Relaxed structures: amorphous H46C39B15 at 2.179 g/cm³

A learned potential made each cell by melting and quenching, and DFT then relaxed it at 0 K.

A cell of the glass, at a fixed density (B22C58H68), relaxed in r2SCAN+rVV10:
148
Lattice="9.1432 0 0 0 9.1432 0 0 0 9.1432" pbc="T T T"
B 7.182 0.076 0.071
H 3.599 3.729 0.126
H 6.178 5.096 0.058
H 5.324 7.846 0.062
C 8.626 6.737 0.197
B 1.255 5.047 0.371
C 0.321 1.172 0.507
C 3.812 2.763 0.536
B 3.198 6.169 0.638
C 3.361 7.774 0.712
C 1.143 2.449 0.806
H 5.044 1.012 0.926
H 8.239 4.218 0.862
H 4.756 4.728 0.891
C 4.808 8.02 0.996
H 4.757 2.771 1.068
B 2.31 8.954 1.139
B 2.628 2.093 1.248
H 7.039 6.005 1.287
B 7.74 8.111 1.311
C 7.947 6.575 1.489
C 5.178 0.191 1.604
H 7.15 2.179 1.598
C 1.934 5.639 1.583
H 0.706 2.818 1.703
H 5.186 7.269 1.681
H 8.788 8.6 1.74
C 6.662 0.157 1.809
C 4.404 5.167 1.792
H 1.313 8.08 1.753
B 8.886 0.965 1.936
B 2.251 7.28 1.924
H 5.814 3.385 2.144
C 2.868 0.884 2.172
H 7.177 4.406 2.181
C 7.394 1.385 2.306
C 3.136 5.264 2.271
H 8.676 3.363 2.429
H 6.797 8.525 2.616
H 3.948 3.143 2.737
H 2.133 3.408 2.685
C 4.323 0.483 2.815
H 0.569 0.78 2.823
C 6.325 4.108 2.777
C 8.601 6.222 2.782
C 5.373 5.303 2.913
H 5.933 6.234 2.851
B 0.631 5.213 3.101
H 8.803 7.184 3.227
B 1.804 1.352 3.266
C 0.137 3.696 3.262
H 7.786 5.823 3.354
C 2.876 7.354 3.396
C 1.487 2.984 3.47
B 6.667 1.831 3.648
C 5.049 1.548 3.698
C 4.177 2.754 3.711
C 3.103 5.804 3.668
B 4.034 8.346 3.719
H 0.847 7.769 3.833
H 8.512 8.84 3.84
H 3.239 2.283 4.008
C 6.792 3.419 4.058
C 4.453 5.296 4.144
H 6.771 7.408 4.2
C 1.835 5.233 4.268
C 1.772 8.045 4.294
B 8.245 3.655 4.44
H 5.079 7.819 4.371
C 1.722 0.426 4.519
C 8.448 0.371 4.679
H 4.935 1.188 4.721
C 1.924 3.759 4.709
C 4.468 3.896 4.692
H 6.711 5.746 4.675
H 6.451 0.009 4.83
H 0.355 1.971 4.89
H 4.841 5.915 4.934
H 8.983 5.935 4.883
H 3.683 8.946 4.864
C 7.005 6.722 5.006
H 8.909 7.655 5.034
C 7.202 0.751 5.052
H 1.617 5.832 5.141
H 2.507 0.724 5.191
C 0.489 0.924 5.224
C 5.82 3.652 5.207
C 8.448 6.738 5.343
H 1.808 7.585 5.279
B 3.253 3.322 5.394
H 1.137 3.626 5.406
B 4.343 8.078 5.452
H 6.083 4.574 5.729
H 3.695 7.128 5.728
H 3.716 1.273 5.888
H 6.387 6.959 5.862
C 8.327 3.894 5.978
H 7.653 4.742 6.014
C 7.025 1.35 6.392
C 3.523 2.185 6.438
B 6.006 2.649 6.357
H 0.086 4.23 6.459
H 4.548 5.248 6.628
H 0.866 2.606 6.743
H 7.373 8.403 6.696
C 4.986 8.699 6.745
B 0.547 1.318 6.799
C 8.608 6.694 6.779
B 7.569 2.883 6.869
H 1.279 5.555 6.911
B 5.665 0.901 7.013
H 2.009 4.044 6.958
H 1.47 7.283 7.135
H 5.681 7.957 7.118
H 2.24 8.994 7.149
H 7.961 5.926 7.173
C 0.808 6.434 7.335
C 8.15 7.992 7.305
H 8.996 8.657 7.278
C 8.235 1.503 7.381
C 4.852 2.192 7.397
H 4.134 8.625 7.431
H 5.068 6.62 7.533
H 6.76 5.248 7.625
C 4.754 5.594 7.639
C 1.747 0.687 7.671
C 2.638 1.922 7.654
B 1.626 3.151 7.66
H 2.869 6.327 7.709
B 6.061 3.294 7.93
H 2.93 4.682 8.112
C 5.927 4.828 8.177
C 3.417 5.622 8.324
H 8.3 4.672 8.359
C 3.846 1.835 8.531
H 6.151 0.278 8.595
B 7.67 2.644 8.619
H 6.748 7.129 8.6
C 7.681 7.701 8.671
H 4.012 0.804 8.815
C 0.563 6.203 8.781
H 3.144 7.9 8.796
C 8.16 1.216 8.861
H 0.819 8.389 8.883
H 6.355 2.626 8.981
C 0.908 3.596 8.999
C 8.524 3.857 9.017
C 1.312 0.188 9.078

A cell of the glass, at a fixed density (B22C57H68), relaxed in r2SCAN+rVV10:
147
Lattice="9.1066 0 0 0 9.1066 0 0 0 9.1066" pbc="T T T"
C 5.297 0.298 0.012
H 6.491 4.381 0.012
C 2.574 1.672 0.171
B 8.523 3.856 0.247
H 8.838 0.263 0.415
B 1.745 6.488 0.472
C 0.768 0.025 0.63
C 0.925 7.682 0.56
C 5.383 7.99 0.62
C 1.865 2.826 0.849
C 3.28 6.158 0.794
C 3.914 7.566 0.822
H 3.22 1.246 0.916
C 5.311 2.739 0.869
H 5.518 5.476 0.891
B 2.963 3.889 1.068
H 7.333 8.467 1.092
B 5.355 1.25 1.207
H 8.657 4.885 1.197
H 7.831 1.131 1.266
H 8.412 3.069 1.286
C 8.163 5.935 1.283
H 2.504 9.009 1.507
H 0.958 0.452 1.605
C 6.433 8.317 1.691
B 0.453 6.616 1.751
C 6.017 3.58 1.876
C 5.751 5.067 1.868
C 3.27 8.396 1.902
B 7.348 2.86 1.972
C 3.174 5.206 1.954
C 7.469 1.357 2.285
C 7.02 5.813 2.307
H 4.031 9.057 2.296
C 6.137 0.567 2.362
B 1.51 2.629 2.419
B 1.688 5.32 2.363
H 3.498 1.498 2.55
H 0.334 7.541 2.619
H 9.033 4.174 2.707
C 4.447 5.18 2.695
H 5.594 3.222 2.799
C 0.978 4.079 2.849
B 6.767 7.299 2.773
H 8.851 8.945 2.753
H 3.694 3.166 2.884
C 2.999 2.347 2.99
C 2.749 7.654 3.056
C 8.516 0.764 3.213
H 4.375 6.142 3.182
B 1.369 6.939 3.189
H 5.652 6.995 3.275
C 0.578 1.66 3.448
H 7.624 4.074 3.403
H 2.089 0.292 3.477
H 4.416 4.44 3.485
C 7.465 5.162 3.572
H 7.542 7.649 3.615
C 5.574 0.289 3.768
H 4.695 0.906 3.91
H 8.422 5.539 3.862
C 3.695 7.446 4.004
B 5.186 7.901 3.985
H 0.157 2.447 4.099
H 7.143 2.583 4.139
C 1.645 0.936 4.225
H 5.42 2.945 4.181
B 1.247 4.18 4.334
H 5.492 5.328 4.322
C 2.72 2.002 4.416
B 7.969 0.351 4.622
C 0.869 6.612 4.624
C 6.496 5.3 4.698
C 6.313 2.834 4.788
H 3.591 1.645 4.947
C 6.48 0.483 4.973
C 2.215 3.229 5.026
H 3.2 5.673 5.038
H 5.633 7.404 5.1
C 0.841 5.368 5.203
C 3.309 6.747 5.213
B 2.014 7.579 5.246
B 1.341 0.053 5.526
C 6.497 4.082 5.542
H 8.258 2.281 5.635
H 4.481 3.994 5.642
B 6.594 6.545 5.632
H 7.556 7.204 5.561
C 6.029 1.692 5.677
H 6.346 8.777 5.662
H 4.96 1.65 5.847
B 0.399 7.661 5.822
C 8.824 8.993 5.783
H 3.86 0.13 5.853
H 4.063 6.918 5.94
H 7.416 4.044 6.097
C 2.643 3.506 6.289
H 0.683 2.064 6.363
C 5.275 4.134 6.375
H 1.842 0.363 6.519
H 2.641 1.477 6.539
C 8.786 2.399 6.565
C 1.042 5.455 6.635
H 6.452 1.811 6.656
H 5.086 8.338 6.733
H 8.809 3.447 6.793
B 2.488 4.894 6.829
C 4.187 8.925 6.833
C 3.004 2.383 6.987
H 5.202 3.278 7.026
H 8.158 5.61 7.021
B 4.999 5.45 7.086
C 0.872 6.864 7.15
C 8.22 0.098 7.161
H 0.469 4.733 7.192
C 6.21 6.335 7.2
H 3.443 8.218 7.174
H 7.205 8.806 7.165
H 1.874 7.282 7.288
C 3.542 5.68 7.485
C 8.204 1.54 7.637
H 6.115 7.321 7.618
H 7.043 3.531 7.733
H 3.282 6.704 7.688
C 7.454 5.651 7.834
H 1.125 1.059 7.897
H 7.208 1.837 7.942
H 8.753 8.607 7.878
B 4.399 0.794 7.988
H 1 3.117 8.047
C 3.637 2.207 8.206
H 2.257 8.949 8.262
C 7.321 4.275 8.452
H 8.767 1.668 8.554
C 0.447 6.785 8.59
H 6.299 0.492 8.694
C 1.679 0.637 8.712
H 4.9 4.417 8.707
H 1.292 4.603 8.866
B 3.744 5.06 8.858
C 8.105 6.468 8.933
C 0.928 3.576 9.026
H 7.628 7.441 8.956
H 3.503 7.943 8.998
H 5.954 2.626 9.08
B 4.19 3.392 9.082
H 5.806 7.25 9.075

A cell of the glass, at a fixed density (B22C58H68), relaxed in r2SCAN+rVV10:
148
Lattice="9.1432 0 0 0 9.1432 0 0 0 9.1432" pbc="T T T"
H 2.026 8.078 0.019
H 0.298 1.409 0.128
C 2.126 2.583 0.12
H 8.962 4.537 0.153
H 0.424 8.231 0.223
H 4.166 3.06 0.335
B 2.176 1.054 0.374
H 1.928 6.454 0.396
C 4.041 6.768 0.41
H 1.172 2.94 0.501
B 3.93 8.313 0.509
H 7.33 3.973 0.575
B 7.766 6.221 0.844
B 7.498 8.023 0.763
H 5.372 1.189 0.898
C 3.247 3.166 0.914
H 1.016 4.556 0.913
C 7.097 3.016 0.976
C 5.386 4.882 1.142
B 2.906 4.712 1.161
C 0.567 8.07 1.285
H 8.012 2.616 1.414
H 1.559 7.659 1.441
C 4.118 5.667 1.473
H 8.894 0.864 1.648
C 6.484 5.881 1.617
C 8.768 7.075 1.822
C 1.862 0.819 1.903
H 8.487 4.147 1.915
C 1.503 4.809 1.861
C 5.203 0.948 1.955
B 5.893 3.546 2.023
C 4.183 8.89 1.963
C 0.501 0.197 2.07
H 0.779 2.824 2.133
B 6.073 7.264 2.148
C 7.06 8.439 2.129
H 7.218 1.366 2.208
B 0.287 5.698 2.175
H 1.803 1.777 2.339
B 3.525 2.762 2.347
C 6.541 0.592 2.515
C 2.902 0.056 2.643
C 4.915 2.294 2.635
H 2.876 6.678 2.676
C 1.219 3.592 2.767
C 8.472 4.752 2.832
B 6.989 4.913 2.825
C 3.918 6.39 2.766
C 4.756 7.686 2.793
H 2.449 8.247 2.834
C 8.115 7.787 3.016
H 8.241 2.147 3.197
C 2.468 3.165 3.411
C 9.093 8.883 3.416
H 3.138 0.501 3.611
H 6.502 0.656 3.591
H 1.332 6.609 3.596
H 5.076 2.126 3.695
C 0.105 3.87 3.719
H 2.961 4.092 3.658
H 8.466 0.546 3.798
B 6.142 3.98 3.884
C 3.974 5.615 4.023
C 8.429 2.699 4.107
H 6.814 5.08 4.053
H 6.573 6.499 4.155
C 4.905 8.1 4.241
H 5.036 0.029 4.343
H 1.71 1.325 4.251
H 2.439 7.783 4.262
B 7.646 7.175 4.37
C 4.883 4.63 4.528
C 1.853 6.908 4.518
H 0.515 4.334 4.618
B 2.422 2.327 4.651
B 0.756 8.71 4.712
H 8.983 2.054 4.771
C 7.109 3.036 4.774
H 9.005 5.64 4.802
H 3.987 7.875 4.757
H 4.208 3.893 4.905
C 2.853 5.864 4.913
B 6.008 7.309 4.978
H 7.036 8.142 4.985
H 2.323 4.931 5.106
H 5.636 1.405 5.204
H 7.319 0.944 5.254
C 8.674 6.51 5.333
B 1.581 0.791 5.379
H 4.381 2.538 5.372
C 6.627 1.762 5.453
C 0.77 7.388 5.513
H 7.382 3.694 5.601
H 3.542 9.014 5.655
C 3.383 2.603 5.798
H 0.768 1.391 5.987
H 3.231 3.6 6.214
B 5.247 4.976 6.165
C 2.817 0.376 6.283
H 0.921 4.65 6.253
C 5.754 6.521 6.292
H 7.747 4.986 6.406
B 3.426 6.052 6.402
H 6.634 1.865 6.529
H 8.345 2.375 6.624
H 3.98 4.916 6.58
C 8.088 6 6.612
H 6.566 8.81 6.59
B 1.637 7.377 6.837
H 8.257 8.488 6.82
C 3.339 1.615 6.867
C 6.951 6.783 7.118
C 4.547 6.975 7.064
H 0.803 2.678 7.187
C 1.101 5.077 7.244
H 4.443 8.048 7.177
C 7.265 8.248 7.209
H 5.155 0.643 7.297
C 2.207 6.044 7.322
C 2.358 8.644 7.321
C 5.715 4.035 7.432
H 6.805 4.015 7.415
H 2.524 1.889 7.489
C 8.938 2.5 7.513
C 4.556 1.466 7.687
C 9.063 5.878 7.706
H 0.091 0.425 7.867
H 1.269 4.247 7.901
B 5.533 2.584 8.028
H 8.573 3.367 8.036
H 0.266 6.91 7.956
H 6.717 6.468 8.139
H 2.196 3.03 8.289
C 8.827 1.291 8.386
C 4.557 6.273 8.375
H 7.512 4.816 8.475
C 7.055 8.785 8.572
C 7.41 1.034 8.729
H 4.251 1.108 8.654
B 5.298 4.917 8.678
C 2.477 8.916 8.69
B 2.706 5.995 8.778
H 5.987 8.628 8.821
C 8.362 5.333 8.882
H 4.696 8.71 8.871
H 2.826 4.773 8.957
C 6.605 2.135 9.084

A cell of the glass, at a fixed density (B22C56H66), relaxed in r2SCAN+rVV10:
144
Lattice="9.0634 0 0 0 9.0634 0 0 0 9.0634" pbc="T T T"
C 5.686 4.684 0.022
B 0.864 5.58 -0.001
C 1.538 1.453 0.215
H 1.63 7.933 0.187
C 6.566 1.141 0.316
C 6.694 5.76 0.296
C 2.911 3.853 0.51
C 7.941 1.611 0.564
C 4.276 1.908 0.647
C 5.617 2.203 0.692
H 4.778 6.829 0.749
H 3.211 8.131 0.723
H 0.03 8.381 0.759
B 6.132 3.566 0.949
H 6.279 0.329 0.967
H 8.721 3.645 1.042
B 1.908 4.925 1.078
H 6.877 8.046 1.103
B 0.241 4.716 1.308
C 3.233 2.669 1.419
H 4.63 8.374 1.489
C 2.074 1.641 1.6
H 8.023 1.933 1.59
H 7.104 3.709 1.582
H 4.276 4.951 1.669
C 7.081 6.104 1.746
C 4.98 7.362 1.663
H 0.043 6.869 1.764
H 2.58 0.724 1.887
C 6.437 7.465 1.895
C 8.598 5.935 2.037
H 1.83 8.263 1.963
H 8.814 0.16 2.134
H 4.225 0.707 2.246
H 2.247 5.549 2.152
H 3.353 6.348 2.201
H 0.328 2.571 2.295
H 5.563 4.04 2.31
H 6.575 5.416 2.387
H 6.633 1.247 2.558
C 4.559 4.429 2.552
C 1.008 1.818 2.664
B 1.446 4.59 2.666
C 3.673 3.236 2.774
C 4.165 6.771 2.793
H 1.518 6.894 2.905
C 0.159 0.613 3.026
C 1.861 7.919 2.985
C 6.633 8.25 3.11
C 6.109 0.566 3.215
C 4.648 0.857 3.224
H 7.677 8.388 3.202
H 5.563 2.641 3.258
C 0.306 5.451 3.314
H 8.596 3.508 3.427
H 6.823 3.849 3.404
C 2.382 3.614 3.47
C 4.662 5.535 3.549
H 8.383 1.036 3.564
C 4.585 2.312 3.578
B 3.276 7.731 3.678
C 7.627 3.312 3.848
H 8.308 7.263 3.753
C 0.852 8.604 3.841
C 1.653 2.353 3.887
H 6.292 7.659 3.938
H 2.416 1.63 4.125
H 6.849 5.756 4.051
H 6.454 0.923 4.184
C 3.969 9.041 4.189
H 3.869 5.361 4.265
H 2.652 4.162 4.357
C 5.857 5.632 4.463
C 8.981 7.581 4.526
H 3.087 0.465 4.575
H 1.349 0.068 4.658
B 0.426 6.047 4.774
C 7.443 2.574 4.941
H 7.265 8.734 4.948
C 2.992 6.966 5.044
C 0.851 2.637 5.136
C 4.637 2.613 5.061
H 0.645 3.695 5.087
H 5.887 4.788 5.143
H 5.655 6.503 5.074
H 4.275 3.636 5.177
H 5.755 8.353 5.338
B 2.098 5.863 5.424
C 4.759 8.753 5.414
C 8.092 8.312 5.502
B 6.082 2.757 5.608
C 8.625 2.035 5.692
H 7.757 4.962 5.662
H 2.812 1.647 5.818
H 1.535 2.534 5.961
H 2.635 3.786 6.008
C 3.83 1.833 6.121
C 8.699 5.32 6.068
B 3.972 7.447 6.122
B 8.609 0.54 6.209
H 1.802 8.688 6.205
B 2.303 7.63 6.29
C 4.496 0.554 6.461
H 0.178 4.493 6.5
C 2.631 4.76 6.453
C 7.52 7.41 6.617
H 8.567 2.566 6.655
B 6.217 6.768 6.813
H 3.743 2.448 7.015
C 6.144 3.294 7.01
C 8.515 6.365 7.031
H 1.748 6.855 7.078
H 1.876 4.682 7.241
C 3.914 5.017 7.177
B 4.755 6.382 7.171
H 0.752 8.768 7.242
H 6.677 1.348 7.283
H 2.322 0.71 7.443
H 1.608 2.737 7.412
H 7.12 3.304 7.463
B 5.326 4.465 7.537
H 5.518 2.661 7.642
C 8.938 0.208 7.703
B 3.015 7.284 7.82
B 7.457 8.522 7.761
C 4.907 0.32 7.855
C 6.388 0.588 7.997
H 4.792 8.328 8.116
H 8.202 4.029 8.217
C 0.157 6.574 8.171
C 3.72 6.055 8.293
C 2.548 0.657 8.502
B 1.303 2.834 8.54
H 2.651 3.44 8.546
C 3.937 1.03 8.732
B 8.816 7.979 8.723
H 7.566 5.459 8.823
B 0.102 3.932 8.873
H 6.344 6.667 8.873
H 7.541 7.899 8.891
C 2.598 8.268 8.913
B 0.119 0.969 9.001
H 7.95 2.528 9.032
B 4.092 4.787 9.002

A cell of the glass, at a fixed density (B22C58H68), relaxed in r2SCAN+rVV10:
148
Lattice="9.1432 0 0 0 9.1432 0 0 0 9.1432" pbc="T T T"
H 7.42 8.441 0.042
C 2.011 0.052 0.067
H 7.907 6.512 0.087
C 1.265 2.237 0.224
C 3.479 9.077 0.181
H 4.692 3.688 0.264
H 6.81 3.515 0.541
B 7.213 5.638 0.461
C 1.161 5.838 0.485
B 3.809 6.237 0.486
H 3.729 2.282 0.608
C 1.267 4.432 0.793
H 0.197 6.163 0.859
H 8.193 1.718 0.974
C 4.19 3.146 1.069
B 2.331 6.612 1.141
H 5.712 8.305 1.227
H 5.577 4.798 1.35
C 9.022 8.576 1.275
B 5.685 1.375 1.416
C 6.065 5.75 1.416
C 1.339 8.946 1.394
C 3.858 0.109 1.615
H 8.316 3.341 1.553
H 8.843 7.553 1.565
C 1.008 2.261 1.662
C 8.615 2.322 1.757
C 3.447 5.619 1.878
H 3.293 8.156 1.927
C 5.284 9.052 1.881
H 8.439 0.018 1.957
C 1.491 3.709 2.024
B 3.263 4.012 1.992
C 2.128 7.856 1.975
H 6.351 3.534 2.112
B 5.436 2.781 2.239
C 1.6 1.016 2.283
H 2.416 5.778 2.301
H 0.403 6.051 2.392
C 3.081 0.976 2.59
H 3.432 1.997 2.556
H 8.141 5.127 2.602
C 5.744 6.213 2.76
B 4.289 6.484 2.921
H 5.484 8.792 2.902
H 7.487 0.898 3.028
C 8 1.857 3.056
C 9.06 5.428 3.118
H 1.063 0.795 3.205
H 6.528 6.767 3.219
H 7.558 7.886 3.171
H 0.126 8.045 3.19
H 7.21 2.59 3.297
B 4.397 3.881 3.313
C 0.888 4.265 3.297
C 2.119 7.589 3.419
H 1.506 6.723 3.526
H 7.083 4.362 3.624
H 1.738 4.742 3.784
C 5.23 5.141 3.831
C 8.442 7.759 3.789
C 3.482 7.286 3.918
B 3.533 0.607 4.046
H 5.757 0.599 4.043
H 1.665 8.376 4.001
C 8.957 1.928 4.085
B 5.154 2.569 4.085
C 0.545 3.157 4.316
H 4.002 3.176 4.317
C 8.709 6.35 4.289
H 5.669 7.42 4.299
H 3.947 8.167 4.379
C 4.902 1.083 4.492
C 6.517 4.668 4.535
H 2.901 5.206 4.59
H 2.247 2.039 4.843
B 3.777 5.974 4.841
H 2.735 0.408 4.901
H 8.864 3.602 4.923
C 9.129 0.846 5.025
C 6.205 3.31 5.013
C 8.421 8.675 4.96
H 2.452 3.718 5.13
H 1.662 6.859 5.123
H 1.058 0.721 5.157
C 1.73 2.915 5.216
B 7.562 5.695 5.244
H 1.123 4.766 5.255
C 5.876 7.76 5.277
C 0.645 6.65 5.385
H 5.006 0.871 5.545
B 6.908 8.796 5.548
H 4.979 7.986 5.812
H 8.838 1.192 6.026
H 3.789 2.104 6.002
C 0.728 5.346 6.04
C 6.913 6.918 6.016
H 4.732 4.132 6.077
C 0.167 7.873 6.094
H 5.726 1.887 6.273
C 6.465 2.674 6.304
C 8.463 4.934 6.349
H 8.341 3.864 6.475
C 3.814 6.222 6.458
H 0.976 8.501 6.463
H 3.491 8.458 6.514
H 2.192 0.74 6.618
C 1.354 2.688 6.649
B 7.936 8.016 6.626
H 0.33 2.361 6.736
H 4.851 6.184 6.744
C 7.118 0.232 6.944
B 5.672 3.874 6.939
H 6.206 5.01 6.909
H 6.555 6.575 6.978
C 3.266 7.539 7.046
B 7.469 1.716 7.061
C 3.631 2.227 7.071
C 2.232 1.637 7.236
B 4.013 3.767 7.183
C 1.621 5.149 7.208
C 3.165 5.094 7.219
H 8.191 5.33 7.319
H 5.575 7.5 7.325
H 4.383 1.571 7.486
C 1.352 3.809 7.592
H 8.315 2.151 7.772
B 2.044 7.349 7.793
H 0.106 6.402 7.92
B 6.213 0.02 8.202
B 5.929 4.887 8.241
C 1.136 6.192 8.177
H 7.933 3.813 8.345
H 3.358 5.288 8.336
C 5.517 7.8 8.336
H 8.872 8.013 8.397
H 5.541 2.113 8.547
H 1.52 8.401 8.498
C 1.721 1.291 8.581
B 3.991 7.768 8.594
H 8.597 0.567 8.668
H 3.95 0.72 8.756
C 1.238 3.537 8.888
H 7.095 1.808 8.995
C 7.157 4.226 8.956
C 6.11 1.344 9.063
B 5.408 6.343 9.09
C 8.465 8.729 9.087

A cell of the glass, at a fixed density (B22C57H68), relaxed in r2SCAN+rVV10:
147
Lattice="9.1066 0 0 0 9.1066 0 0 0 9.1066" pbc="T T T"
H 0.753 1.706 0.084
H 3.797 5.966 0.088
C 4.844 5.673 0.168
H 2.49 4.935 0.286
H 6.276 3.305 0.389
C 0.028 8.878 0.408
C 8.973 1.281 0.534
H 4.207 2.202 0.523
H 4.205 8.148 0.549
H 0.257 5.405 0.624
H 1.341 6.603 0.625
C 5.288 8.081 0.571
H 7.369 7.984 0.727
C 1.585 8.691 0.743
B 4.724 4.26 0.796
C 7.003 2.731 0.93
H 6.633 6.452 0.894
H 6.601 0.538 1
H 2.297 1.799 1.047
C 5.565 6.682 1.011
H 2.922 7.058 1.02
H 8.684 6.984 1.085
C 1.883 7.29 1.232
H 0.625 3.499 1.252
C 8.293 7.979 1.279
C 5.809 0.042 1.521
H 6.431 2.044 1.523
B 2.22 0.772 1.618
H 7.747 4.668 1.554
H 5.023 0.783 1.693
H 2.087 3.501 1.658
H 2.915 5 1.752
C 7.757 3.623 1.868
C 9.049 1.652 1.974
C 0.017 3.133 2.063
H 0.196 5.586 2.096
H 3.842 8.159 2.061
H 3.814 2.427 2.199
C 5.085 3.957 2.303
C 2.646 4.124 2.316
H 5.744 3.12 2.432
H 0.784 1.15 2.455
H 8.18 1.275 2.509
B 5.453 6.47 2.503
C 1.619 7.092 2.684
C 3.82 3.353 2.772
H 7.296 3.572 2.846
H 6.692 5.145 2.819
B 7.774 7.939 2.754
C 6.352 8.681 2.856
H 0.393 3.515 3
H 3.382 5.904 2.992
C 0.487 6.113 2.994
C 2.736 0.866 3.075
H 2.032 4.439 3.136
C 5.631 5.114 3.051
C 3.916 7.929 3.105
H 1.305 8.047 3.084
C 2.947 6.809 3.372
C 5.386 7.664 3.423
H 6.411 0.464 3.477
H 1.563 2.578 3.59
H 0.817 5.323 3.648
C 8.327 6.724 3.643
H 8.547 8.964 3.645
H 7.612 5.916 3.685
C 3.45 0.002 3.794
H 1.035 0.407 3.994
C 2.38 1.99 3.956
C 3.584 2.824 4.142
H 7.965 1.942 4.328
H 6.139 3.004 4.344
C 0.097 0.196 4.464
H 4.393 2.175 4.456
H 8.176 4.123 4.51
H 4.373 4.697 4.499
C 5.428 4.969 4.495
H 6.067 1.297 4.697
H 1.358 4.43 4.776
H 1.588 6.484 4.831
C 2.644 6.646 4.805
H 2.121 1.585 4.91
H 3.355 3.547 4.925
C 5.624 7.444 4.89
H 6.724 7.394 4.961
C 8.512 1.368 5.078
H 0.874 2.917 5.078
C 6.133 3.784 5.111
B 8.909 6.85 5.09
H 3.057 5.733 5.196
C 3.651 9.034 5.215
C 7.578 4.082 5.424
C 5.297 6.136 5.356
C 0.24 8.253 5.496
C 6.104 0.87 5.697
C 2.909 7.779 5.737
B 5.174 8.717 5.731
C 0.378 2.31 5.802
B 1.309 4.814 5.891
C 7.557 0.755 6.109
H 1.742 0.304 6.241
B 5.161 3.285 6.213
C 1.544 8.324 6.235
C 0.204 5.872 6.262
B 8.35 3.095 6.442
B 7.958 5.197 6.379
B 3.965 0.831 6.483
H 7.429 7.75 6.475
C 8.19 8.534 6.544
C 5.235 1.787 6.567
C 4.597 6.004 6.561
B 4.072 4.494 6.674
B 1.186 1.578 6.871
C 3.779 7.243 6.909
H 7.637 1.345 6.999
B 2.482 4.374 6.975
C 4.563 8.468 7.286
C 2.597 1.694 7.445
H 0.437 1.025 7.575
H 5.529 1.641 7.605
H 6.023 4.481 7.574
C 1.33 7.902 7.616
H 6.836 3.121 7.682
H 2.517 5.374 7.733
B 6.964 5.388 7.7
B 0.429 6.508 7.729
H 3.145 6.908 7.718
B 5.433 5.662 7.837
C 7.901 3.042 7.91
H 6.334 7.551 7.904
B 8.9 8.238 7.998
B 3.344 0.373 8.115
B 2.865 3.056 8.149
H 6.28 0.14 8.184
B 8.259 4.505 8.236
H 8.383 7.044 8.187
H 4.932 2.986 8.327
C 5.682 8.35 8.252
B 1.815 4.553 8.538
C 2.113 8.633 8.491
H 7.149 1.242 8.595
C 0.42 5.198 8.679
H 1.763 3.149 8.847
H 7.294 5.245 8.884
H 3.944 0.778 9.046
C 7.808 2 9.008
C 4.152 3.124 9.062
